Relaxed point defects in MoO3 (Pnma)

Each is one defect in a periodic cell, named by the atoms that it adds and removes. Nearby atoms may have rearranged, and its site needn't be the most stable one. Unless it was free, the lattice is the bulk crystal's, which may come from another functional.

One interstitial B atom (BMo32O96, charge +1), loosely relaxed in r2SCAN+rVV10:
129
Lattice="0 7.3546 -7.8132 0 -7.3546 -7.8132 -13.7656 0 0" pbc="T T T"
O -5.958 -0.892 -13.871
O -3.75 0.849 -13.764
O -1.223 -0.918 -13.737
O -7.893 0.923 -13.693
Mo -5.399 0.849 -13.623
O -12.538 0.918 -13.594
O -10.037 -0.961 -13.506
Mo -8.38 -0.922 -13.418
Mo -1.44 -0.922 -12.012
Mo -1.437 2.757 -12.016
O -3.101 2.756 -11.86
O -5.602 -2.652 -11.846
O -3.097 -0.933 -11.834
O -5.649 0.904 -11.831
O -0.905 -2.759 -11.713
O -12.829 -0.924 -11.721
O -8.071 -0.926 -11.703
O -0.909 0.916 -11.706
O -12.861 2.756 -11.716
O -8.256 2.759 -11.663
O -10.658 -2.831 -11.57
O -10.658 0.959 -11.592
Mo -12.319 -2.767 -11.411
Mo -12.316 0.92 -11.415
O -6.012 -4.595 -10.051
Mo -5.426 -2.753 -10.052
O -3.781 -2.748 -9.86
O -3.754 0.914 -9.882
O -5.958 2.759 -9.873
O -3.754 4.604 -9.879
O -1.224 -4.594 -9.833
O -7.83 -2.759 -9.83
O -1.215 -0.926 -9.832
O -7.812 0.927 -9.798
Mo -5.402 0.927 -9.789
O -1.221 2.76 -9.837
O -7.811 4.592 -9.799
Mo -5.402 4.593 -9.79
Mo -8.337 -4.595 -9.663
O -12.544 -2.756 -9.688
O -5.972 -0.958 -9.732
O -10.001 -0.908 -9.719
O -12.539 0.915 -9.692
O -12.538 4.599 -9.692
O -10.013 2.759 -9.572
O -9.976 -4.595 -9.473
Mo -8.352 -0.906 -9.515
Mo -8.357 2.759 -9.491
Mo -1.433 -4.596 -8.106
Mo -1.441 -0.922 -8.108
Mo -1.441 2.758 -8.112
Mo -1.441 6.437 -8.108
O -5.717 -5.903 -7.851
O -7.755 -4.594 -7.854
O -3.084 -4.594 -7.912
O -3.1 -0.923 -7.94
O -5.614 0.975 -7.916
O -3.1 2.757 -7.944
O -5.616 4.543 -7.916
O -3.101 6.438 -7.94
O -0.901 -6.436 -7.805
O -12.822 -4.598 -7.812
O -5.719 -3.285 -7.85
O -0.901 -2.758 -7.797
O -12.867 -0.917 -7.808
O -8.164 -0.924 -7.782
O -0.911 0.921 -7.807
O -12.843 2.757 -7.817
O -8.055 2.761 -7.765
O -0.912 4.593 -7.8
O -12.868 6.429 -7.807
O -8.162 6.439 -7.781
O -10.662 -6.5 -7.686
O -10.662 -2.698 -7.685
O -10.664 0.887 -7.691
O -10.664 4.626 -7.689
Mo -12.319 -6.446 -7.506
B -6.269 -4.594 -7.55
Mo -12.319 -2.751 -7.505
Mo -12.321 0.916 -7.508
Mo -12.321 4.597 -7.507
O -5.957 -0.945 -6.059
O -6.14 -4.595 -5.994
O -3.75 -2.688 -5.953
Mo -5.373 0.939 -6.046
O -3.723 0.921 -5.996
Mo -5.372 4.58 -6.044
O -3.723 4.594 -5.998
O -10.054 -4.599 -5.876
O -1.201 -4.602 -5.923
O -7.896 -2.76 -5.879
O -1.224 -0.914 -5.924
O -7.801 0.934 -5.895
O -5.925 2.759 -5.891
O -1.224 2.752 -5.925
O -7.8 4.584 -5.891
O -12.537 -2.757 -5.781
Mo -5.399 -2.685 -5.807
O -12.531 0.927 -5.782
O -9.997 2.758 -5.843
O -12.532 4.587 -5.78
O -10.038 -0.878 -5.693
Mo -8.352 2.759 -5.651
Mo -8.419 -4.597 -5.573
Mo -8.382 -0.915 -5.605
Mo -1.44 -0.916 -4.199
Mo -1.441 2.757 -4.2
O -5.648 -2.74 -4.018
O -3.098 -0.905 -4.02
O -5.605 0.817 -4.034
O -3.102 2.757 -4.026
O -0.909 -2.756 -3.9
O -12.83 -0.917 -3.908
O -8.071 -0.907 -3.89
O -0.906 0.919 -3.892
O -12.87 2.756 -3.9
O -8.213 2.758 -3.862
O -10.659 -2.801 -3.78
O -10.657 0.988 -3.757
Mo -12.317 -2.763 -3.603
Mo -12.318 0.924 -3.597
Mo -5.426 0.919 -2.241
O -1.215 -0.924 -2.019
O -7.83 0.924 -2.013
O -3.78 0.915 -2.05
O -10 -0.933 -1.905
O -5.972 -0.878 -1.921
O -12.542 0.916 -1.874
Mo -8.351 -0.93 -1.702

One interstitial B atom (BMo32O96, charge -1), loosely relaxed in r2SCAN+rVV10:
129
Lattice="0 7.3546 -7.8132 0 -7.3546 -7.8132 -13.7656 0 0" pbc="T T T"
Mo -5.432 0.918 -13.945
O -3.776 0.922 -13.753
O -1.231 -0.909 -13.728
O -12.504 0.897 -13.683
O -9.987 -0.875 -13.626
O -5.943 -0.919 -13.623
O -7.757 0.938 -13.623
Mo -8.333 -0.914 -13.433
Mo -1.442 -0.922 -12
Mo -1.446 2.759 -11.999
O -3.101 -0.914 -11.815
O -5.639 0.95 -11.758
O -3.102 2.758 -11.796
O -5.63 -2.793 -11.749
O -0.951 -2.759 -11.701
O -0.928 0.924 -11.701
O -12.882 2.759 -11.703
O -10.633 -2.771 -11.593
O -12.911 -0.904 -11.645
O -8.142 -0.932 -11.645
O -10.678 0.857 -11.602
O -8.014 2.759 -11.627
Mo -12.293 -2.762 -11.529
Mo -12.334 0.91 -11.444
Mo -8.172 -4.598 -9.956
Mo -5.396 -2.737 -10.026
Mo -5.41 0.934 -10.034
Mo -5.411 4.582 -10.034
O -3.739 -2.792 -9.857
O -3.753 0.934 -9.865
O -3.753 4.584 -9.862
O -1.285 -4.591 -9.81
O -5.903 -0.92 -9.76
O -1.243 -0.914 -9.808
O -1.217 2.765 -9.801
O -6.01 -4.597 -9.708
O -7.712 -2.779 -9.736
O -12.526 -2.75 -9.678
O -7.779 0.897 -9.72
O -12.522 0.95 -9.668
O -10.015 2.759 -9.747
Mo -8.361 2.757 -9.716
O -5.937 2.757 -9.713
O -12.525 4.568 -9.669
O -7.778 4.619 -9.718
O -9.932 -4.598 -9.644
O -9.991 -0.967 -9.581
Mo -8.329 -0.912 -9.515
B -9.997 -4.597 -8.136
Mo -1.463 -4.595 -8.088
Mo -1.454 -0.894 -8.086
Mo -1.445 2.76 -8.08
Mo -1.455 6.411 -8.085
O -5.625 -6.454 -7.864
O -3.12 -4.592 -7.873
O -5.627 -2.741 -7.865
O -3.111 -0.938 -7.913
O -5.642 0.902 -7.857
O -3.104 2.76 -7.914
O -5.644 4.613 -7.857
O -3.111 6.453 -7.911
O -0.875 -6.446 -7.802
O -10.729 -5.807 -7.755
O -13.058 -4.596 -7.773
O -10.729 -3.387 -7.759
O -0.873 -2.745 -7.794
O -12.829 -0.926 -7.793
O -0.931 0.918 -7.787
O -8.151 2.757 -7.802
O -0.931 4.6 -7.776
O -12.831 6.444 -7.791
O -8.624 -4.596 -7.729
O -8.064 -0.955 -7.743
O -10.632 0.961 -7.677
O -12.875 2.759 -7.704
O -10.632 4.555 -7.681
O -8.066 6.469 -7.741
Mo -12.429 -6.409 -7.643
Mo -12.429 -2.783 -7.647
Mo -12.288 0.928 -7.558
Mo -12.288 4.589 -7.56
Mo -5.431 -2.757 -6.134
Mo -5.431 0.915 -6.13
Mo -5.431 4.601 -6.131
O -3.773 0.918 -5.957
Mo -8.348 2.757 -5.982
O -3.773 4.598 -5.958
O -5.961 -4.597 -5.892
O -1.264 -4.602 -5.914
O -3.776 -2.758 -5.943
O -12.502 -2.734 -5.873
O -1.231 -0.917 -5.916
O -5.965 2.758 -5.859
O -1.229 2.753 -5.911
O -7.756 -2.776 -5.81
O -9.986 -0.968 -5.813
O -5.942 -0.921 -5.809
O -12.518 0.893 -5.75
O -7.776 0.911 -5.841
O -9.992 2.757 -5.779
O -12.514 4.624 -5.751
O -7.777 4.604 -5.84
Mo -8.359 -4.597 -5.622
Mo -8.332 -0.925 -5.62
O -10.011 -4.596 -5.497
Mo -1.442 -0.912 -4.188
Mo -1.457 2.759 -4.188
O -3.101 -0.919 -4.002
O -3.117 2.758 -4.027
O -5.637 -2.789 -3.944
O -0.928 -2.76 -3.898
O -0.951 0.923 -3.877
O -5.631 0.954 -3.935
O -8.146 2.756 -3.88
O -10.679 -2.695 -3.788
O -12.913 -0.932 -3.832
O -8.141 -0.907 -3.833
O -10.635 0.933 -3.781
O -12.877 2.759 -3.827
Mo -12.294 0.925 -3.712
Mo -12.335 -2.747 -3.632
Mo -5.396 0.898 -2.211
O -1.244 -0.935 -1.994
O -3.739 0.952 -2.044
O -5.904 -0.919 -1.947
O -12.524 0.912 -1.863
O -7.711 0.939 -1.92
O -9.99 -0.874 -1.77
Mo -8.329 -0.926 -1.701

One interstitial B atom (BMo32O96, atomic moments summing to 0.9 μB), loosely relaxed in r2SCAN+rVV10:
129
Lattice="0 7.3546 -7.8132 0 -7.3546 -7.8132 -13.7656 0 0" pbc="T T T"
O -5.942 -0.886 -13.862
O -3.754 0.864 -13.764
O -1.226 -0.918 -13.736
O -7.864 0.918 -13.688
O -12.541 0.919 -13.601
Mo -5.407 0.86 -13.609
O -10.035 -0.966 -13.524
Mo -8.375 -0.93 -13.43
Mo -1.444 -0.92 -12.01
Mo -1.44 2.757 -12.014
O -3.101 2.756 -11.856
O -5.597 -2.641 -11.821
O -3.1 -0.927 -11.83
O -5.637 0.912 -11.823
O -0.911 -2.757 -11.712
O -12.836 -0.923 -11.727
O -8.086 -0.897 -11.692
O -0.913 0.917 -11.706
O -12.86 2.757 -11.723
O -8.236 2.757 -11.699
O -10.663 -2.817 -11.58
O -10.659 0.953 -11.602
Mo -12.319 -2.765 -11.418
Mo -12.315 0.92 -11.425
O -5.997 -4.596 -10.064
Mo -5.425 -2.756 -10.012
O -3.756 0.922 -9.865
O -5.962 2.759 -9.859
O -3.756 4.596 -9.861
Mo -8.348 -4.597 -9.801
O -1.222 -4.593 -9.832
O -7.798 -2.732 -9.798
O -3.774 -2.748 -9.838
O -1.22 -0.925 -9.83
O -7.788 0.93 -9.778
Mo -5.408 0.929 -9.75
O -1.226 2.761 -9.835
O -7.787 4.587 -9.779
O -12.547 -2.755 -9.693
O -10.005 -0.919 -9.712
O -5.946 -0.947 -9.714
O -12.543 0.916 -9.7
O -12.542 4.6 -9.7
Mo -5.408 4.589 -9.747
O -10.012 2.76 -9.63
O -9.979 -4.597 -9.527
Mo -8.351 -0.919 -9.526
Mo -8.355 2.759 -9.547
Mo -1.434 -4.595 -8.104
Mo -1.444 -0.921 -8.105
Mo -1.443 2.759 -8.108
Mo -1.444 6.437 -8.105
O -5.712 -5.903 -7.866
O -7.761 -4.596 -7.852
O -3.084 -4.594 -7.912
O -5.714 -3.288 -7.868
O -3.101 -0.915 -7.932
O -5.607 0.982 -7.892
O -3.101 2.759 -7.933
O -5.609 4.538 -7.891
O -3.102 6.431 -7.933
O -0.907 -6.437 -7.804
O -12.826 -4.597 -7.818
O -0.907 -2.756 -7.797
O -12.867 -0.916 -7.814
O -8.162 -0.905 -7.776
O -0.914 0.922 -7.806
O -12.852 2.757 -7.824
O -8.1 2.76 -7.767
O -0.915 4.594 -7.799
O -12.868 6.429 -7.813
O -8.162 6.419 -7.777
O -10.663 -6.497 -7.692
O -10.662 -2.7 -7.691
O -10.668 0.902 -7.704
O -10.668 4.613 -7.701
B -6.31 -4.595 -7.584
Mo -12.316 -6.445 -7.514
Mo -12.315 -2.752 -7.514
Mo -12.322 0.917 -7.516
Mo -12.322 4.596 -7.515
O -5.942 -0.952 -6.052
O -6.127 -4.595 -6.001
O -3.755 -2.704 -5.953
Mo -5.383 0.94 -5.998
O -3.729 0.927 -5.964
Mo -5.382 4.578 -5.996
O -3.727 4.591 -5.967
O -10.047 -4.6 -5.905
O -1.203 -4.602 -5.923
O -7.866 -2.756 -5.873
O -1.226 -0.914 -5.923
O -5.92 2.759 -5.867
O -1.227 2.753 -5.922
O -12.541 -2.757 -5.787
Mo -5.408 -2.696 -5.795
O -12.536 0.927 -5.789
O -7.778 0.911 -5.85
O -10.033 2.758 -5.839
Mo -8.382 2.759 -5.761
O -12.537 4.587 -5.788
O -7.778 4.606 -5.848
O -10.036 -0.873 -5.71
Mo -8.405 -4.597 -5.635
Mo -8.376 -0.908 -5.617
Mo -1.444 -0.917 -4.196
Mo -1.444 2.758 -4.196
O -5.635 -2.749 -4.009
O -3.1 -0.91 -4.016
O -5.601 0.803 -4.01
O -3.102 2.759 -4.017
O -0.913 -2.756 -3.899
O -12.837 -0.918 -3.914
O -8.085 -0.939 -3.88
O -0.912 0.918 -3.891
O -12.871 2.756 -3.905
O -8.226 2.757 -3.868
O -10.66 -2.794 -3.79
O -10.663 0.974 -3.767
Mo -12.316 -2.762 -3.612
Mo -12.319 0.922 -3.604
Mo -5.426 0.92 -2.203
O -1.22 -0.925 -2.017
O -7.798 0.895 -1.984
O -3.775 0.916 -2.031
O -10.005 -0.922 -1.899
O -5.945 -0.891 -1.903
O -12.547 0.915 -1.879
Mo -8.35 -0.918 -1.714

One interstitial B atom (BMo32O96, charge +2, atomic moments summing to 0.9 μB), loosely relaxed in r2SCAN+rVV10:
129
Lattice="0 7.3546 -7.8132 0 -7.3546 -7.8132 -13.7656 0 0" pbc="T T T"
O -5.94 -0.902 -13.88
O -3.751 0.854 -13.771
O -1.228 -0.919 -13.738
O -7.88 0.92 -13.696
O -12.54 0.918 -13.593
Mo -5.397 0.85 -13.628
O -10.044 -0.959 -13.502
Mo -8.391 -0.921 -13.42
Mo -1.437 -0.922 -12.014
Mo -1.435 2.757 -12.019
O -3.102 2.756 -11.859
O -5.599 -2.641 -11.842
O -3.1 -0.931 -11.835
O -5.645 0.914 -11.84
O -0.91 -2.759 -11.713
O -12.836 -0.924 -11.72
O -8.069 -0.925 -11.703
O -0.913 0.916 -11.707
O -12.866 2.756 -11.715
O -8.246 2.758 -11.664
O -10.66 -2.83 -11.567
O -10.66 0.957 -11.59
Mo -12.322 -2.767 -11.409
Mo -12.32 0.92 -11.413
Mo -5.419 -2.754 -10.051
O -5.983 -4.595 -10.05
O -3.778 -2.749 -9.856
O -3.76 0.914 -9.887
O -5.938 2.759 -9.885
O -3.76 4.604 -9.884
O -1.229 -4.594 -9.834
O -7.814 -2.757 -9.829
O -1.221 -0.925 -9.832
O -7.801 0.929 -9.799
Mo -5.405 0.924 -9.798
O -1.227 2.76 -9.836
O -7.801 4.59 -9.801
Mo -5.405 4.595 -9.795
Mo -8.341 -4.595 -9.669
O -12.547 -2.757 -9.687
O -10.011 -0.907 -9.711
O -5.947 -0.941 -9.719
O -12.541 0.915 -9.691
O -12.541 4.599 -9.691
O -10.025 2.759 -9.572
O -9.975 -4.595 -9.472
Mo -8.366 -0.906 -9.519
Mo -8.372 2.759 -9.495
Mo -1.43 -4.596 -8.108
Mo -1.438 -0.921 -8.11
Mo -1.437 2.758 -8.113
Mo -1.439 6.436 -8.11
O -5.708 -5.902 -7.859
O -7.749 -4.594 -7.858
O -3.084 -4.595 -7.912
O -5.709 -3.286 -7.86
O -3.102 -0.915 -7.939
O -5.615 0.993 -7.912
O -3.102 2.758 -7.943
O -5.616 4.528 -7.911
O -3.103 6.43 -7.939
O -0.907 -6.438 -7.805
O -12.83 -4.598 -7.811
O -0.906 -2.757 -7.797
O -12.872 -0.917 -7.806
O -8.16 -0.92 -7.786
O -0.914 0.922 -7.807
O -12.85 2.757 -7.816
O -8.059 2.762 -7.767
O -0.915 4.593 -7.8
O -12.873 6.429 -7.806
O -8.159 6.435 -7.785
O -10.664 -6.496 -7.683
O -10.663 -2.701 -7.683
O -10.665 0.89 -7.688
O -10.665 4.624 -7.686
B -6.266 -4.594 -7.561
Mo -12.323 -6.445 -7.503
Mo -12.322 -2.752 -7.503
Mo -12.324 0.916 -7.505
Mo -12.324 4.597 -7.504
O -5.94 -0.934 -6.069
Mo -5.375 0.941 -6.052
O -6.122 -4.595 -6.003
O -3.751 -2.693 -5.959
O -3.729 0.925 -5.993
Mo -5.374 4.577 -6.049
O -3.728 4.591 -5.994
O -10.052 -4.598 -5.867
O -1.205 -4.603 -5.924
O -7.882 -2.758 -5.881
O -1.228 -0.914 -5.924
O -7.792 0.937 -5.894
O -5.908 2.76 -5.855
O -1.23 2.752 -5.924
O -7.792 4.582 -5.891
O -12.539 -2.758 -5.779
Mo -5.396 -2.686 -5.813
O -12.534 0.927 -5.78
O -10.008 2.758 -5.832
O -12.535 4.587 -5.779
O -10.044 -0.88 -5.689
Mo -8.366 2.759 -5.652
Mo -8.42 -4.597 -5.574
Mo -8.392 -0.916 -5.608
Mo -1.438 -0.917 -4.201
Mo -1.44 2.757 -4.201
O -5.643 -2.75 -4.026
O -3.1 -0.906 -4.021
O -5.603 0.807 -4.03
O -3.105 2.757 -4.025
O -0.913 -2.756 -3.901
O -12.837 -0.917 -3.906
O -8.07 -0.908 -3.891
O -0.91 0.918 -3.893
O -12.875 2.756 -3.899
O -8.206 2.757 -3.862
O -10.66 -2.799 -3.778
O -10.659 0.986 -3.754
Mo -12.32 -2.763 -3.601
Mo -12.322 0.923 -3.595
Mo -5.419 0.921 -2.241
O -1.221 -0.925 -2.019
O -7.814 0.922 -2.012
O -3.778 0.917 -2.047
O -10.01 -0.934 -1.897
O -5.946 -0.894 -1.909
O -12.546 0.916 -1.873
Mo -8.364 -0.93 -1.705

One interstitial B atom (BMo32O96, charge +3), loosely relaxed in HSE06:
129
Lattice="0 7.3546 -7.8132 0 -7.3546 -7.8132 -13.7656 0 0" pbc="T T T"
Mo -5.455 0.877 -13.995
O -1.204 -0.905 -13.768
O -3.824 0.924 -13.817
O -5.978 -0.926 -13.651
O -12.57 0.944 -13.654
O -9.915 -0.818 -13.613
O -7.748 0.948 -13.635
Mo -8.296 -0.927 -13.349
Mo -1.405 -0.922 -12.059
Mo -1.427 2.759 -12.04
O -3.036 -0.925 -11.87
O -5.665 -2.791 -11.794
O -5.679 0.963 -11.796
O -3.057 2.759 -11.847
O -0.883 -2.758 -11.741
O -12.886 -0.897 -11.695
O -0.889 0.921 -11.73
O -12.879 2.758 -11.681
O -10.726 -2.647 -11.633
O -8.165 -0.922 -11.642
O -10.763 0.931 -11.603
O -8.131 2.764 -11.61
Mo -12.351 -2.745 -11.408
Mo -12.387 0.923 -11.336
Mo -5.454 -2.769 -10.092
Mo -5.47 0.918 -10.089
Mo -5.471 4.596 -10.089
O -9.937 -4.596 -10.044
O -3.822 -2.781 -9.923
O -3.84 0.922 -9.915
O -3.84 4.592 -9.92
O -1.251 -4.591 -9.835
O -5.994 -0.928 -9.813
O -1.208 -0.925 -9.828
O -6.016 2.757 -9.75
O -1.188 2.764 -9.828
Mo -8.345 -4.597 -9.686
O -6.017 -4.598 -9.731
O -12.505 -2.767 -9.697
O -7.817 -2.792 -9.75
O -7.808 0.923 -9.727
O -7.806 4.591 -9.715
O -12.508 0.913 -9.631
O -9.909 2.76 -9.611
O -12.509 4.606 -9.634
O -9.944 -0.941 -9.533
Mo -8.303 -0.913 -9.428
Mo -8.284 2.757 -9.371
Mo -1.423 -4.594 -8.139
Mo -1.444 -0.886 -8.134
Mo -1.399 2.76 -8.129
Mo -1.444 6.405 -8.135
O -3.075 -0.921 -7.99
O -3.032 2.757 -7.969
O -3.076 6.44 -7.991
O -5.664 -6.463 -7.88
O -3.056 -4.596 -7.927
O -5.657 -2.733 -7.881
O -5.668 0.893 -7.881
O -5.663 4.62 -7.881
O -0.811 -6.455 -7.826
O -13.04 -4.595 -7.802
O -8.675 -4.599 -7.83
O -0.811 -2.734 -7.819
O -12.682 -0.972 -7.805
O -0.871 0.905 -7.83
O -12.823 2.761 -7.772
O -0.873 4.615 -7.824
O -12.686 6.491 -7.806
O -10.786 -5.805 -7.68
O -10.783 -3.385 -7.681
O -8.04 -0.957 -7.739
O -8.13 2.75 -7.664
O -8.042 6.481 -7.737
O -10.654 0.99 -7.589
O -10.654 4.531 -7.59
Mo -12.464 -6.414 -7.512
Mo -12.461 -2.775 -7.512
Mo -12.291 0.94 -7.476
Mo -12.292 4.581 -7.476
B -10.043 -4.596 -7.303
Mo -5.454 -2.719 -6.182
Mo -5.437 0.929 -6.182
Mo -5.436 4.585 -6.182
O -3.824 -2.766 -5.998
O -1.203 -0.922 -5.955
O -3.803 0.917 -6.031
O -1.183 2.756 -5.954
O -3.803 4.599 -6.025
O -6.09 -4.599 -5.926
O -1.235 -4.6 -5.932
O -5.963 2.757 -5.902
O -7.82 4.602 -5.857
O -9.855 -4.595 -5.833
O -12.567 -2.781 -5.841
O -7.747 -2.788 -5.833
O -9.913 -1.02 -5.802
O -5.977 -0.916 -5.839
O -12.564 0.892 -5.791
O -7.819 0.912 -5.847
O -12.562 4.631 -5.791
O -9.934 2.758 -5.589
Mo -8.296 2.757 -5.568
Mo -8.11 -4.596 -5.46
Mo -8.294 -0.915 -5.535
Mo -1.403 2.759 -4.254
Mo -1.405 -0.914 -4.246
O -3.036 -0.917 -4.058
O -3.036 2.759 -4.094
O -5.685 -2.804 -3.982
O -5.661 0.95 -3.981
O -0.887 -2.757 -3.924
O -12.885 -0.938 -3.884
O -0.884 0.923 -3.922
O -12.818 2.759 -3.909
O -7.945 2.76 -3.861
O -10.764 -2.767 -3.792
O -8.166 -0.927 -3.828
O -10.725 0.811 -3.823
Mo -12.349 0.909 -3.596
Mo -12.387 -2.759 -3.525
Mo -5.453 0.928 -2.278
O -3.822 0.943 -2.105
O -5.994 -0.913 -1.999
O -1.208 -0.919 -2.016
O -12.502 0.933 -1.885
O -7.818 0.951 -1.944
O -9.944 -0.902 -1.719
Mo -8.303 -0.927 -1.613

One interstitial B atom (BMo32O96, charge +2, atomic moments summing to 1 μB), loosely relaxed in HSE06:
129
Lattice="0 7.3546 -7.8132 0 -7.3546 -7.8132 -13.7656 0 0" pbc="T T T"
O -5.946 -0.916 -13.881
O -3.777 0.827 -13.764
O -1.216 -0.921 -13.74
Mo -5.403 0.833 -13.681
O -7.9 0.911 -13.657
O -12.544 0.919 -13.588
O -10.001 -0.967 -13.496
Mo -8.371 -0.922 -13.389
Mo -1.395 -0.926 -12.039
Mo -1.394 2.758 -12.041
O -5.616 -2.673 -11.854
O -5.665 0.897 -11.87
O -3.04 2.759 -11.868
O -3.035 -0.943 -11.846
O -0.889 -2.76 -11.728
O -12.852 -0.923 -11.697
O -8.083 -0.948 -11.691
O -0.894 0.917 -11.726
O -12.876 2.758 -11.694
O -10.713 0.945 -11.572
O -8.252 2.76 -11.642
O -10.707 -2.815 -11.543
Mo -12.349 -2.764 -11.378
Mo -12.351 0.92 -11.383
Mo -5.471 -2.751 -10.133
O -6.005 -4.598 -9.978
Mo -5.432 0.924 -9.957
Mo -5.43 4.593 -9.951
O -3.855 -2.763 -9.88
O -3.807 0.902 -9.938
O -5.898 2.758 -9.931
O -3.806 4.614 -9.939
O -1.228 -4.592 -9.836
O -7.794 -2.768 -9.786
O -5.974 -0.94 -9.757
O -1.203 -0.921 -9.834
O -7.798 0.937 -9.789
O -1.204 2.761 -9.838
O -7.797 4.579 -9.786
O -12.554 -2.756 -9.679
O -9.949 -0.9 -9.669
O -12.543 0.917 -9.684
O -12.544 4.601 -9.684
Mo -8.283 -4.598 -9.607
O -10.006 2.759 -9.552
Mo -8.324 -0.897 -9.485
Mo -8.374 2.758 -9.467
O -9.901 -4.599 -9.449
Mo -1.396 -4.596 -8.133
Mo -1.402 -0.919 -8.136
Mo -1.397 2.759 -8.139
Mo -1.403 6.436 -8.136
O -3.045 -0.908 -7.959
O -5.635 0.982 -7.96
O -3.042 2.755 -7.968
O -5.63 4.535 -7.958
O -3.046 6.428 -7.959
O -3.028 -4.599 -7.915
O -0.891 -6.438 -7.821
O -5.71 -5.892 -7.757
O -12.856 -4.596 -7.788
O -7.743 -4.599 -7.804
O -5.712 -3.303 -7.759
O -0.893 -2.754 -7.814
O -12.878 -0.915 -7.785
O -8.133 -0.916 -7.778
O -0.892 0.923 -7.823
O -12.863 2.759 -7.792
O -8.077 2.759 -7.767
O -0.894 4.594 -7.817
O -12.879 6.431 -7.785
O -8.133 6.432 -7.777
O -10.719 -6.479 -7.669
O -10.718 -2.717 -7.669
O -10.716 0.901 -7.665
O -10.716 4.617 -7.666
Mo -12.356 -6.441 -7.475
B -6.271 -4.597 -7.482
Mo -12.355 -2.752 -7.474
Mo -12.354 0.919 -7.473
Mo -12.354 4.598 -7.473
Mo -5.437 0.948 -6.205
Mo -5.437 4.566 -6.2
O -5.947 -0.924 -6.07
O -3.779 -2.671 -5.951
O -3.815 0.93 -6.048
O -3.814 4.585 -6.041
O -6.138 -4.597 -5.928
O -1.196 -4.6 -5.924
Mo -5.404 -2.674 -5.864
O -1.216 -0.91 -5.927
O -7.776 0.938 -5.881
O -5.947 2.757 -5.888
O -1.215 2.755 -5.927
O -7.775 4.579 -5.881
O -10.013 -4.595 -5.831
O -12.543 -2.756 -5.774
O -7.899 -2.75 -5.847
O -12.538 0.928 -5.772
O -9.946 2.76 -5.781
O -12.537 4.59 -5.771
O -10 -0.872 -5.683
Mo -8.37 -0.917 -5.577
Mo -8.326 2.758 -5.591
Mo -8.403 -4.596 -5.532
Mo -1.396 -0.911 -4.226
Mo -1.409 2.758 -4.227
O -5.666 -2.734 -4.056
O -3.051 2.76 -4.053
O -3.035 -0.901 -4.033
O -5.613 0.833 -4.044
O -0.892 -2.754 -3.918
O -12.853 -0.914 -3.884
O -8.082 -0.892 -3.879
O -0.891 0.923 -3.908
O -12.877 2.758 -3.877
O -10.713 -2.783 -3.758
O -8.175 2.758 -3.838
O -10.707 0.973 -3.733
Mo -12.352 -2.758 -3.57
Mo -12.349 0.926 -3.565
Mo -5.47 0.911 -2.324
O -3.855 0.923 -2.067
O -1.204 -0.924 -2.02
O -7.792 0.928 -1.977
O -9.948 -0.936 -1.857
O -5.974 -0.898 -1.944
O -12.553 0.92 -1.866
Mo -8.323 -0.941 -1.671
